Relaxed structures from a DFT study of these cases:
- the reaction C4H12NSi* + NH3 → C4H14N2Si + H* at a full inhibitor layer of bis(dimethylamino)dimethylsilane (bound by SiMe2(NMe2)2 + H* → SiC4H12N* + C2H7N; 2.1 per nm²) on amorphous SiO2 with 4.1 OH per nm²
- NH3 adsorbed on a full inhibitor layer of bis(dimethylamino)dimethylsilane (bound by SiMe2(NMe2)2 + H* → SiC4H12N* + C2H7N; 2.1 per nm²) on amorphous SiO2 with 4.1 OH per nm²

They can include metastable forms and reference structures, such as a clean host or a free molecule. Learned potentials proposed many of the starting structures, and made any amorphous part.

A slab (C12H48N4O60Si32), relaxed in r2SCAN+rVV10 with the first 34 atoms held:
156
Lattice="12.0481 0 0 -0.1842 12.0409 0 0 0 30" pbc="T T F"
H 6.495 8.504 6
H 1.397 2.37 6.221
H 5.891 4.253 6.189
H 11.44 11.547 6.235
O 0.269 11.591 6.618
O 0.771 2.226 6.933
O 8.161 3.645 7.092
H 10.633 4.226 7.212
Si 6.606 3.958 7.436
Si 6.571 8.685 7.449
Si 0.771 0.764 7.654
O 7.192 10.182 7.744
H 2.94 4.14 7.884
Si 9.444 3.98 8.027
O 5.941 2.668 8.148
O 7.549 7.546 8.092
O 5.076 8.57 8.086
O 2.237 0.405 8.21
O 6.488 5.182 8.481
O 9.145 0.083 8.704
O 11.695 0.874 8.784
O 9.067 5.368 8.81
O 3.884 10.753 8.875
O 9.703 2.679 8.951
Si 7.654 6.183 8.968
Si 7.948 10.878 9.001
Si 3.326 0.06 9.346
Si 10.2 1.178 9.301
Si 4.285 9.267 9.312
O 8.806 9.659 9.647
O 2.968 8.441 9.835
O 6.863 11.426 10.101
O 5.329 9.28 10.562
O 2.308 11.819 10.685
Si 3.018 4.299 9.335
O 3.01 5.894 9.476
O 4.474 1.164 9.662
Si 5.369 2.514 9.666
O 4.389 3.746 9.991
O 1.81 3.602 10.166
O 7.317 6.463 10.521
Si 2.849 7.026 10.587
O 6.563 2.629 10.776
O 10.343 1.08 10.903
Si 9.192 9.481 11.217
O 1.411 6.796 11.306
O 10.671 10.032 11.471
O 11.749 3.243 11.571
O 4.136 7.036 11.589
Si 1.319 3.317 11.686
O 9.014 7.971 11.739
Si 7.091 11.49 11.704
Si 10.492 2.31 11.946
O 9.074 3.15 11.862
Si 4.973 8.404 11.919
O 7.965 0.855 12.029
Si 7.601 2.421 12.007
Si 7.67 7.086 11.965
Si 2.008 0.297 12.135
O 8.154 10.349 12.108
O 1.996 1.932 12.226
O 0.305 11.861 12.329
O 6.411 7.973 12.516
O 1.694 4.582 12.661
O 5.838 11.341 12.709
Si 1.16 6.125 12.77
Si 11.429 10.626 12.768
O 3.987 9.261 12.863
O 7.97 5.958 13.055
O 0.309 9.398 13.256
O 2.731 11.611 13.262
O 10.776 1.787 13.439
O 11.694 6.131 13.364
O 7.063 2.783 13.482
H 9.29 3.909 13.605
H 4.915 5.38 13.827
O 1.915 7.185 13.762
O 10.351 11.222 13.845
Si 3.368 10.283 13.958
Si 1.134 8.517 14.338
H 7.886 10.257 14.268
Si 5.932 11.344 14.368
Si 10.256 0.673 14.493
O 9.308 4.267 14.502
Si 8.535 5.701 14.56
O 8.709 1.02 14.763
H 5.002 3.897 14.774
C 4.752 4.957 14.823
O 6.155 0.812 14.902
Si 7.341 1.916 14.871
Si 11.279 6.537 14.912
O 9.688 6.799 14.947
O 2.292 9.493 14.885
O 7.151 10.412 14.871
O 4.551 10.739 14.936
H 3.685 5.049 15.038
H 5.695 8.123 15.08
O 0.003 7.93 15.338
O 7.393 5.78 15.657
O 11.067 0.768 15.879
H 1.62 0.884 15.984
O 11.761 5.413 15.951
C 5.418 7.694 16.045
Si 5.783 5.874 16.067
O 7.226 2.805 16.174
H 4.361 7.9 16.222
H 10.283 9.577 16.22
H 2.502 6.448 16.304
H 2.657 11.708 16.39
H 10.106 3.422 16.535
H 8.06 3.149 16.649
H 1.887 3.369 16.554
C 1.943 0.178 16.748
H 5.994 8.242 16.795
H 8.959 10.609 16.774
C 9.978 10.279 16.998
N 0.712 11.245 17.016
H 4.382 3.591 17.088
Si 11.117 11.74 17.128
H 0.376 2.796 17.237
N 9.473 3.537 17.321
Si 0.597 5.258 17.349
C 2.02 6.449 17.284
C 1.19 3.507 17.385
H 1.701 7.471 17.494
H 2.054 9.714 17.499
H 2.233 0.748 17.644
H 9.612 4.492 17.638
N 5.556 5.237 17.64
C 4.931 3.971 17.948
H 11.101 7.462 17.856
H 9.933 9.736 17.946
C 1.171 10.205 17.92
H 2.783 6.176 18.018
H 9.799 2.932 18.065
H 0.397 9.448 18.057
H 5.668 3.207 18.228
H 1.726 3.248 18.3
H 6.802 6.705 18.477
C 10.91 0.603 18.717
N 11.596 5.588 18.67
C 6.348 5.747 18.737
H 9.845 0.841 18.786
H 11.488 1.523 18.832
H 4.223 4.085 18.782
C 10.945 6.879 18.767
H 9.858 6.77 18.901
H 1.452 10.595 18.912
H 7.159 5.053 19.01
H 5.732 5.901 19.634
H 11.324 7.471 19.613
H 10.966 12.003 19.57
H 11.904 3.802 19.718
C 11.422 4.77 19.847
H 10.356 4.59 20.053
H 11.847 5.242 20.744

A slab (C12H48N4O60Si32), relaxed in r2SCAN+rVV10 with the first 34 atoms held:
156
Lattice="12.0481 0 0 -0.1842 12.0409 0 0 0 30" pbc="T T F"
H 6.495 8.504 6
H 1.397 2.37 6.221
H 5.891 4.253 6.189
H 11.44 11.547 6.235
O 0.269 11.591 6.618
O 0.771 2.226 6.933
O 8.161 3.645 7.092
H 10.633 4.226 7.212
Si 6.606 3.958 7.436
Si 6.571 8.685 7.449
Si 0.771 0.764 7.654
O 7.192 10.182 7.744
H 2.94 4.14 7.884
Si 9.444 3.98 8.027
O 5.941 2.668 8.148
O 7.549 7.546 8.092
O 5.076 8.57 8.086
O 2.237 0.405 8.21
O 6.488 5.182 8.481
O 9.145 0.083 8.704
O 11.695 0.874 8.784
O 9.067 5.368 8.81
O 3.884 10.753 8.875
O 9.703 2.679 8.951
Si 7.654 6.183 8.968
Si 7.948 10.878 9.001
Si 3.326 0.06 9.346
Si 10.2 1.178 9.301
Si 4.285 9.267 9.312
O 8.806 9.659 9.647
O 2.968 8.441 9.835
O 6.863 11.426 10.101
O 5.329 9.28 10.562
O 2.308 11.819 10.685
Si 3.012 4.298 9.332
O 3.031 5.895 9.462
O 4.473 1.161 9.659
Si 5.363 2.513 9.664
O 4.375 3.737 9.994
O 1.793 3.619 10.16
O 7.312 6.454 10.523
Si 2.858 7.022 10.573
O 6.538 2.623 10.786
O 10.346 1.095 10.905
Si 9.174 9.468 11.22
O 1.416 6.794 11.276
O 10.661 9.997 11.472
O 11.721 3.273 11.566
O 4.134 7.039 11.587
Si 1.285 3.326 11.673
Si 7.089 11.507 11.703
O 9.047 3.165 11.779
O 8.995 7.961 11.755
Si 10.454 2.347 11.944
Si 4.979 8.402 11.92
O 7.96 0.868 12.045
Si 7.605 2.443 11.995
Si 7.666 7.054 11.975
Si 1.98 0.294 12.121
O 8.135 10.347 12.105
O 1.959 1.931 12.206
O 0.285 11.845 12.309
O 6.407 7.943 12.527
O 1.677 4.586 12.655
Si 1.152 6.136 12.739
O 5.825 11.379 12.704
Si 11.407 10.617 12.762
O 4.008 9.266 12.876
O 7.969 5.905 13.051
O 11.667 6.194 13.279
O 0.288 9.404 13.289
O 2.696 11.604 13.26
O 10.761 1.801 13.429
O 7.062 2.805 13.478
O 1.906 7.186 13.742
H 4.785 5.943 13.818
O 10.313 11.224 13.809
Si 3.361 10.287 13.957
H 3.325 2.875 14.162
H 7.869 10.265 14.222
Si 1.131 8.509 14.342
H 5.052 4.313 14.413
Si 5.927 11.367 14.36
Si 10.261 0.673 14.477
Si 8.556 5.635 14.54
O 9.297 4.183 14.565
H 2.997 1.396 14.727
C 4.714 5.309 14.704
O 8.719 1.031 14.781
Si 7.37 1.934 14.845
Si 11.273 6.538 14.843
O 7.14 10.416 14.834
O 6.193 0.822 14.937
O 9.674 6.773 14.905
O 2.298 9.481 14.887
O 4.534 10.787 14.93
N 3.316 2.316 15.008
H 10.14 4.134 15.036
H 3.661 5.251 14.983
H 5.993 8.304 15.243
H 4.285 2.182 15.277
O 0.012 7.887 15.345
O 7.378 5.633 15.628
O 11.725 5.288 15.747
O 11.088 0.706 15.852
H 7.426 3.766 16.135
Si 5.787 5.994 16.051
H 10.145 9.555 16.139
O 7.228 2.819 16.175
C 5.691 7.835 16.18
H 1.609 0.833 16.42
H 4.667 8.15 16.401
H 1.644 3.198 16.691
H 8.823 10.607 16.659
H 2.563 11.539 16.676
H 4.066 3.826 16.85
C 9.824 10.252 16.915
H 0.017 2.612 16.977
H 2.41 6.045 17.041
H 6.341 8.247 16.955
N 0.565 11.097 17.136
Si 10.993 11.68 17.13
C 1.67 12.038 17.071
Si 0.193 5.045 17.335
C 0.775 3.301 17.351
N 5.45 5.25 17.548
H 1.278 7.278 17.589
H 1.798 9.465 17.569
C 4.629 4.073 17.748
H 8.963 4.805 17.72
C 1.566 6.235 17.711
H 10.064 3.428 17.917
H 0.081 9.212 17.915
H 9.732 9.693 17.851
H 5.234 3.197 18.016
C 0.889 9.944 17.953
H 2.122 0.408 18.058
H 9.793 7.092 18.227
C 9.777 4.394 18.335
H 1.07 2.981 18.353
N 10.917 5.293 18.396
H 9.674 0.979 18.567
H 3.907 4.246 18.558
H 6.795 6.512 18.562
C 10.688 0.581 18.661
H 1.926 6.094 18.732
C 6.14 5.66 18.755
H 11.359 1.412 18.88
C 10.537 6.607 18.879
H 11.407 7.259 18.948
H 1.077 10.203 19.008
H 6.761 4.848 19.155
H 9.37 4.215 19.338
H 5.428 5.951 19.539
H 10.513 11.951 19.525
H 10.095 6.53 19.88

A slab (C12H45N3O60Si32), relaxed in r2SCAN+rVV10 with the first 34 atoms held:
152
Lattice="12.0481 0 0 -0.1842 12.0409 0 0 0 30" pbc="T T F"
H 6.495 8.504 6
H 1.397 2.37 6.221
H 5.891 4.253 6.189
H 11.44 11.547 6.235
O 0.269 11.591 6.618
O 0.771 2.226 6.933
O 8.161 3.645 7.092
H 10.633 4.226 7.212
Si 6.606 3.958 7.436
Si 6.571 8.685 7.449
Si 0.771 0.764 7.654
O 7.192 10.182 7.744
H 2.94 4.14 7.884
Si 9.444 3.98 8.027
O 5.941 2.668 8.148
O 7.549 7.546 8.092
O 5.076 8.57 8.086
O 2.237 0.405 8.21
O 6.488 5.182 8.481
O 9.145 0.083 8.704
O 11.695 0.874 8.784
O 9.067 5.368 8.81
O 3.884 10.753 8.875
O 9.703 2.679 8.951
Si 7.654 6.183 8.968
Si 7.948 10.878 9.001
Si 3.326 0.06 9.346
Si 10.2 1.178 9.301
Si 4.285 9.267 9.312
O 8.806 9.659 9.647
O 2.968 8.441 9.835
O 6.863 11.426 10.101
O 5.329 9.28 10.562
O 2.308 11.819 10.685
Si 3.011 4.297 9.333
O 3.023 5.894 9.464
O 4.472 1.162 9.659
Si 5.363 2.514 9.666
O 4.378 3.742 9.99
O 1.798 3.617 10.169
O 7.307 6.462 10.517
Si 2.858 7.023 10.574
O 6.532 2.625 10.795
O 10.343 1.086 10.903
Si 9.181 9.47 11.217
O 1.415 6.806 11.278
O 10.671 9.999 11.457
O 11.723 3.257 11.563
O 4.136 7.035 11.585
Si 1.287 3.321 11.681
Si 7.091 11.498 11.705
O 9.045 3.16 11.772
O 9.001 7.962 11.753
Si 10.451 2.339 11.938
Si 4.978 8.4 11.919
O 7.956 0.864 12.041
Si 7.605 2.438 11.999
Si 7.669 7.059 11.966
Si 1.995 0.299 12.129
O 8.148 10.348 12.105
O 1.97 1.935 12.223
O 0.296 11.85 12.311
O 6.409 7.942 12.525
O 1.641 4.592 12.662
Si 1.127 6.143 12.731
Si 11.425 10.611 12.745
O 5.837 11.356 12.716
O 4 9.259 12.872
O 7.973 5.892 13.022
O 11.633 6.233 13.247
O 0.31 9.394 13.254
O 2.71 11.605 13.263
O 10.752 1.79 13.424
O 7.084 2.787 13.494
H 4.925 5.514 13.572
O 1.886 7.166 13.76
O 10.336 11.2 13.809
Si 3.36 10.283 13.956
Si 1.124 8.508 14.334
H 7.889 10.268 14.29
H 4.894 3.971 14.416
Si 5.928 11.341 14.374
Si 10.269 0.65 14.463
O 9.324 4.173 14.529
C 4.7 5.039 14.53
Si 8.547 5.604 14.509
H 3.631 5.177 14.712
O 8.719 0.965 14.767
Si 7.383 1.893 14.849
Si 11.241 6.564 14.814
O 6.19 0.801 14.941
O 9.639 6.762 14.906
O 2.293 9.472 14.883
O 7.121 10.369 14.863
O 4.536 10.756 14.937
H 10.176 4.146 14.984
H 5.85 8.133 15.09
O -0.023 7.911 15.326
O 7.34 5.555 15.566
O 11.72 5.306 15.697
O 11.108 0.714 15.831
Si 5.704 5.807 15.885
C 5.485 7.641 15.992
H 1.719 0.7 16.144
H 7.466 3.726 16.127
H 4.429 7.897 16.115
O 7.324 2.771 16.191
H 1.723 3.262 16.227
H 10.138 9.588 16.224
H 4.172 3.489 16.595
H 2.632 11.432 16.606
H 0.182 2.57 16.7
H 8.85 10.684 16.738
H 6.034 8.084 16.827
H 2.491 6.061 16.885
C 1.746 11.995 16.91
C 0.961 3.267 17.012
C 9.848 10.312 16.987
N 0.618 11.089 17.063
Si 11.059 11.713 17.122
Si 0.316 4.982 17.213
N 5.343 5.049 17.373
C 4.616 3.807 17.537
H 1.825 9.452 17.549
H 10.117 3.415 17.556
C 1.672 6.186 17.6
H 1.344 7.224 17.554
H 9.112 4.87 17.683
H 2.185 0.481 17.843
H 1.418 2.888 17.927
H 5.272 2.999 17.883
H 9.759 9.781 17.939
C 0.945 9.976 17.936
H 0.118 9.265 17.976
C 9.91 4.291 18.174
H 3.807 3.93 18.269
N 11.109 5.087 18.376
H 6.537 6.408 18.447
H 9.842 1.047 18.623
C 5.967 5.49 18.604
H 2.086 6 18.594
H 10.118 6.949 18.649
C 10.867 0.668 18.651
H 11.536 1.521 18.777
H 6.657 4.731 18.998
H 1.181 10.294 18.965
H 9.514 3.931 19.131
C 10.843 6.286 19.147
H 11.76 6.848 19.318
H 5.216 5.689 19.381
H 10.96 0.038 19.541
H 10.425 6.021 20.126

A slab (C8H34N2O60Si31), relaxed in r2SCAN+rVV10 with the first 34 atoms held:
135
Lattice="12.0481 0 0 -0.1842 12.0409 0 0 0 30" pbc="T T F"
H 6.495 8.504 6
H 1.397 2.37 6.221
H 5.891 4.253 6.189
H 11.44 11.547 6.235
O 0.269 11.591 6.618
O 0.771 2.226 6.933
O 8.161 3.645 7.092
H 10.633 4.226 7.212
Si 6.606 3.958 7.436
Si 6.571 8.685 7.449
Si 0.771 0.764 7.654
O 7.192 10.182 7.744
H 2.94 4.14 7.884
Si 9.444 3.98 8.027
O 5.941 2.668 8.148
O 7.549 7.546 8.092
O 5.076 8.57 8.086
O 2.237 0.405 8.21
O 6.488 5.182 8.481
O 9.145 0.083 8.704
O 11.695 0.874 8.784
O 9.067 5.368 8.81
O 3.884 10.753 8.875
O 9.703 2.679 8.951
Si 7.654 6.183 8.968
Si 7.948 10.878 9.001
Si 3.326 0.06 9.346
Si 10.2 1.178 9.301
Si 4.285 9.267 9.312
O 8.806 9.659 9.647
O 2.968 8.441 9.835
O 6.863 11.426 10.101
O 5.329 9.28 10.562
O 2.308 11.819 10.685
Si 3.013 4.297 9.33
O 3.011 5.893 9.466
O 4.468 1.165 9.658
Si 5.361 2.515 9.664
O 4.381 3.748 9.987
O 1.804 3.6 10.158
O 7.312 6.457 10.519
Si 2.851 7.024 10.574
O 6.524 2.623 10.797
O 10.346 1.094 10.9
Si 9.178 9.477 11.223
O 1.405 6.801 11.279
O 11.719 3.283 11.533
O 10.658 10.014 11.506
O 4.13 7.038 11.584
O 9.033 3.178 11.743
Si 1.284 3.313 11.667
O 9.004 7.965 11.747
Si 7.09 11.503 11.708
Si 10.443 2.368 11.908
Si 4.981 8.398 11.92
O 7.96 0.869 12.039
Si 7.603 2.442 11.995
Si 7.676 7.058 11.965
Si 1.997 0.287 12.134
O 8.143 10.352 12.108
O 1.947 1.924 12.219
O 0.312 11.812 12.345
O 6.41 7.934 12.521
O 1.663 4.579 12.65
Si 1.148 6.128 12.734
O 5.841 11.362 12.726
Si 11.411 10.608 12.805
O 4.011 9.257 12.88
O 7.994 5.9 13.027
O 11.678 6.171 13.322
O 0.24 9.355 13.339
O 2.734 11.606 13.258
O 10.741 1.822 13.385
O 7.091 2.793 13.491
H 5.024 5.542 13.456
O 1.92 7.163 13.741
O 10.359 11.24 13.885
Si 3.371 10.284 13.961
H 4.93 4.001 14.301
C 4.746 5.073 14.402
Si 1.141 8.477 14.355
H 7.953 10.371 14.391
Si 5.938 11.35 14.384
Si 10.294 0.722 14.475
O 9.313 4.169 14.526
H 3.673 5.227 14.531
Si 8.551 5.607 14.518
O 8.737 0.996 14.79
O 6.201 0.813 14.939
Si 7.39 1.911 14.854
Si 11.257 6.517 14.877
O 9.663 6.745 14.927
O 2.294 9.472 14.877
O 7.128 10.38 14.886
O 4.544 10.761 14.946
H 10.08 4.084 15.108
H 5.897 8.176 15.113
O 0.068 7.813 15.394
O 7.337 5.582 15.569
O 11.181 0.942 15.784
H 1.651 1.75 15.825
O 11.562 5.236 15.846
Si 5.686 5.819 15.814
H 3.121 0.78 15.988
C 5.454 7.648 15.959
H 4.391 7.896 15.999
H 7.425 3.75 16.132
H 0.41 5.072 16.146
O 7.305 2.792 16.191
H 3.965 3.603 16.409
C 2.203 1.09 16.498
H 10.985 9.863 16.593
N 1.211 11.968 16.839
H 5.922 8.054 16.858
Si 11.761 0.175 17.127
H 2.874 10.739 17.195
N 5.266 5.015 17.261
H 9.629 10.744 17.3
H 2.504 1.669 17.386
C 4.46 3.816 17.356
C 10.711 10.591 17.359
H 5.063 2.936 17.618
C 1.94 11.033 17.683
H 1.352 10.129 17.846
H 3.685 3.937 18.126
H 10.921 10.147 18.334
H 11.875 2.314 18.358
H 6.537 6.242 18.399
C 11.417 1.338 18.539
C 5.939 5.335 18.504
H 10.344 1.498 18.668
H 2.199 11.459 18.666
H 6.611 4.525 18.818
H 5.216 5.501 19.313
H 11.816 0.953 19.481

A molecule (C4H14N2Si), relaxed in r2SCAN+rVV10:
21
C4H14N2Si
Si 0.681 -0.23 -0.051
C 0.458 -2.087 -0.087
H 1.416 -2.613 -0.072
H -0.113 -2.427 0.78
H -0.08 -2.402 -0.984
C 1.504 0.251 1.558
H 2.496 -0.204 1.601
H 0.951 -0.091 2.436
H 1.634 1.333 1.641
C -1.533 1.161 0.955
N -0.783 0.67 -0.181
C -1.611 0.528 -1.363
H -0.884 1.303 1.818
H -1.993 2.129 0.72
H -2.347 0.479 1.248
H -2.443 -0.176 -1.205
H -1.012 0.173 -2.201
H -2.05 1.493 -1.645
N 1.589 0.134 -1.467
H 2.28 -0.511 -1.813
H 1.84 1.085 -1.689

A slab (C8H34N2O60Si31), relaxed in r2SCAN+rVV10 with the first 34 atoms held:
135
Lattice="12.0481 0 0 -0.1842 12.0409 0 0 0 30" pbc="T T F"
H 6.495 8.504 6
H 1.397 2.37 6.221
H 5.891 4.253 6.189
H 11.44 11.547 6.236
O 0.269 11.59 6.618
O 0.771 2.226 6.933
O 8.161 3.645 7.092
H 10.634 4.226 7.212
Si 6.606 3.958 7.436
Si 6.571 8.685 7.449
Si 0.771 0.764 7.654
O 7.192 10.182 7.744
H 2.94 4.14 7.884
Si 9.444 3.98 8.027
O 5.941 2.668 8.148
O 7.549 7.546 8.092
O 5.076 8.57 8.086
O 2.237 0.405 8.21
O 6.488 5.182 8.481
O 9.145 0.083 8.704
O 11.695 0.874 8.784
O 9.067 5.368 8.81
O 3.884 10.753 8.875
O 9.703 2.679 8.951
Si 7.654 6.183 8.968
Si 7.948 10.878 9.001
Si 3.326 0.06 9.347
Si 10.2 1.178 9.301
Si 4.285 9.267 9.312
O 8.806 9.659 9.647
O 2.968 8.441 9.835
O 6.863 11.426 10.101
O 5.329 9.28 10.562
O 2.308 11.819 10.685
Si 3.022 4.3 9.332
O 3.018 5.894 9.47
O 4.474 1.165 9.663
Si 5.367 2.515 9.667
O 4.392 3.75 9.99
O 1.817 3.595 10.157
O 7.309 6.458 10.518
Si 2.846 7.025 10.581
O 6.549 2.631 10.793
O 10.336 1.071 10.898
Si 9.187 9.481 11.221
O 1.402 6.791 11.282
O 11.737 3.249 11.522
O 10.664 10.019 11.506
O 4.129 7.041 11.587
Si 1.305 3.311 11.669
O 9.004 7.968 11.735
Si 7.09 11.494 11.708
O 9.067 3.166 11.831
Si 10.482 2.322 11.911
Si 4.969 8.405 11.922
O 7.968 0.86 12.03
Si 7.606 2.425 12.005
Si 7.664 7.083 11.959
Si 2.001 0.286 12.138
O 8.148 10.351 12.108
O 1.966 1.922 12.22
O 0.308 11.824 12.34
O 6.406 7.961 12.518
O 1.66 4.577 12.647
Si 1.139 6.127 12.747
O 5.844 11.367 12.728
Si 11.421 10.607 12.808
O 4.001 9.265 12.878
O 7.965 5.942 13.041
O 11.666 6.169 13.322
O 0.261 9.365 13.333
O 2.73 11.603 13.264
O 10.757 1.815 13.402
O 7.11 2.784 13.503
H 9.354 3.868 13.638
H 4.976 5.615 13.581
O 1.919 7.169 13.735
O 10.366 11.238 13.886
Si 3.361 10.28 13.972
H 4.948 4.047 14.382
Si 1.137 8.47 14.365
H 7.958 10.362 14.394
Si 5.938 11.34 14.388
Si 10.309 0.711 14.498
O 9.364 4.273 14.515
C 4.746 5.111 14.522
Si 8.546 5.69 14.534
H 3.676 5.235 14.701
O 8.748 0.998 14.789
O 6.204 0.804 14.949
Si 7.392 1.898 14.875
Si 11.259 6.504 14.898
O 9.663 6.812 14.926
O 2.292 9.468 14.889
O 7.131 10.374 14.885
O 4.545 10.755 14.946
H 5.895 8.188 15.18
O 0.057 7.82 15.39
O 7.372 5.606 15.618
H 11.22 4.473 15.73
O 11.193 0.927 15.802
H 1.657 1.824 15.865
O 11.703 5.295 15.875
Si 5.723 5.842 15.917
H 3.133 0.852 15.95
H 7.453 3.752 16.143
C 5.504 7.672 16.059
O 7.319 2.795 16.196
H 4.445 7.922 16.159
C 2.234 1.149 16.501
H 4.041 3.618 16.541
H 11.064 9.875 16.695
H 6.026 8.09 16.922
N 1.258 12.018 16.85
Si 11.811 0.21 17.16
H 2.934 10.797 17.169
H 2.564 1.711 17.388
N 5.358 5.028 17.368
C 10.787 10.62 17.444
H 9.702 10.755 17.397
C 4.534 3.842 17.486
C 2.01 11.087 17.677
H 5.129 2.965 17.768
H 1.432 10.179 17.853
H 3.754 3.988 18.245
H 11.927 2.386 18.317
H 11.017 10.206 18.428
C 11.468 1.418 18.532
H 6.651 6.262 18.474
C 6.043 5.365 18.601
H 10.395 1.581 18.658
H 2.29 11.516 18.652
H 6.708 4.552 18.924
H 5.328 5.555 19.411
H 11.869 1.065 19.485
